Relaxed structures from a DFT study of a free-standing (101) film of 5 cation layers cut from tetragonal (P42/nmc) HfO2; indexed on a 3.6 × 3.6 × 5.2 Å cell, 2×1 cell, bare

They can include metastable forms, forms that only their symmetry keeps from distorting, and reference structures, such as a clean host or a free molecule. Many lattices were held, and may come from another functional. Learned potentials proposed many of the starting structures, and made any amorphous part.

A film (40 Hf and 80 O atoms), relaxed in r2SCAN+rVV10:
120
Lattice="14.2611 0 0 3.5653 6.2695 0 0 0 27.3" pbc="T T F"
O 3.567 0.258 6.981
O 7.129 0.259 6.982
O 10.697 0.258 6.981
O 14.259 0.259 6.982
O 5.348 3.685 7.166
O 8.914 3.684 7.166
O 12.479 3.685 7.166
O 16.044 3.684 7.166
Hf 3.566 4.632 7.8
Hf 7.131 4.632 7.8
Hf 10.696 4.632 7.8
Hf 14.261 4.632 7.8
Hf 1.783 1.412 7.899
Hf 5.349 1.41 7.898
Hf 8.914 1.412 7.899
Hf 12.48 1.41 7.898
O 3.566 2.31 8.477
O 7.131 2.311 8.477
O 10.697 2.31 8.477
O 14.262 2.311 8.477
O 5.348 5.801 8.704
O 8.914 5.8 8.705
O 12.478 5.801 8.704
O 16.044 5.8 8.705
O 3.567 4.433 9.867
O 7.13 4.433 9.867
O 10.697 4.433 9.867
O 14.261 4.434 9.867
O 1.784 1.647 10.101
O 5.349 1.646 10.101
O 8.914 1.647 10.101
O 12.479 1.646 10.101
Hf 3.567 2.545 10.695
Hf 7.131 2.545 10.696
Hf 10.697 2.545 10.695
Hf 14.262 2.545 10.696
Hf 5.349 5.641 10.756
Hf 8.914 5.642 10.757
Hf 12.48 5.641 10.756
Hf 16.045 5.642 10.757
O 3.566 0.255 11.335
O 7.132 0.255 11.334
O 10.697 0.255 11.335
O 14.262 0.255 11.334
O 5.349 3.752 11.586
O 8.913 3.753 11.585
O 12.479 3.752 11.586
O 16.044 3.753 11.585
O 3.565 2.36 12.782
O 7.131 2.359 12.782
O 10.696 2.36 12.782
O 14.262 2.359 12.782
O 5.349 5.877 13.057
O 8.914 5.878 13.057
O 12.479 5.877 13.057
O 16.045 5.878 13.057
Hf 3.566 0.488 13.639
Hf 7.132 0.487 13.639
Hf 10.697 0.488 13.639
Hf 14.262 0.487 13.639
Hf 5.349 3.588 13.663
Hf 8.914 3.588 13.663
Hf 12.48 3.588 13.663
Hf 16.045 3.588 13.663
O 3.566 4.468 14.246
O 7.132 4.468 14.245
O 10.697 4.467 14.246
O 14.262 4.468 14.245
O 1.783 1.716 14.52
O 5.348 1.716 14.52
O 8.914 1.716 14.52
O 12.478 1.716 14.52
O 3.565 0.324 15.717
O 7.13 0.324 15.717
O 10.696 0.323 15.717
O 14.261 0.324 15.717
O 5.349 3.82 15.967
O 8.914 3.82 15.967
O 12.48 3.82 15.967
O 16.045 3.82 15.967
Hf 3.566 4.703 16.545
Hf 7.132 4.703 16.545
Hf 10.697 4.703 16.545
Hf 14.262 4.703 16.545
Hf 1.784 1.531 16.606
Hf 5.349 1.531 16.606
Hf 8.915 1.531 16.606
Hf 12.48 1.531 16.606
O 3.567 2.429 17.201
O 7.132 2.429 17.201
O 10.697 2.429 17.201
O 14.262 2.429 17.201
O 5.347 5.911 17.435
O 8.913 5.911 17.435
O 12.478 5.911 17.434
O 16.044 5.911 17.435
O 3.564 4.545 18.597
O 7.13 4.545 18.597
O 10.695 4.545 18.597
O 14.26 4.545 18.597
O 1.784 1.765 18.824
O 5.349 1.764 18.824
O 8.915 1.765 18.824
O 12.48 1.764 18.824
Hf 3.568 2.665 19.403
Hf 7.133 2.665 19.403
Hf 10.699 2.665 19.403
Hf 14.264 2.665 19.403
Hf 5.349 5.713 19.501
Hf 8.914 5.713 19.501
Hf 12.479 5.713 19.501
Hf 16.044 5.713 19.501
O 3.566 0.391 20.136
O 7.131 0.391 20.135
O 10.697 0.391 20.136
O 14.262 0.391 20.135
O 5.346 3.816 20.319
O 8.911 3.816 20.319
O 12.477 3.816 20.319
O 16.042 3.816 20.319
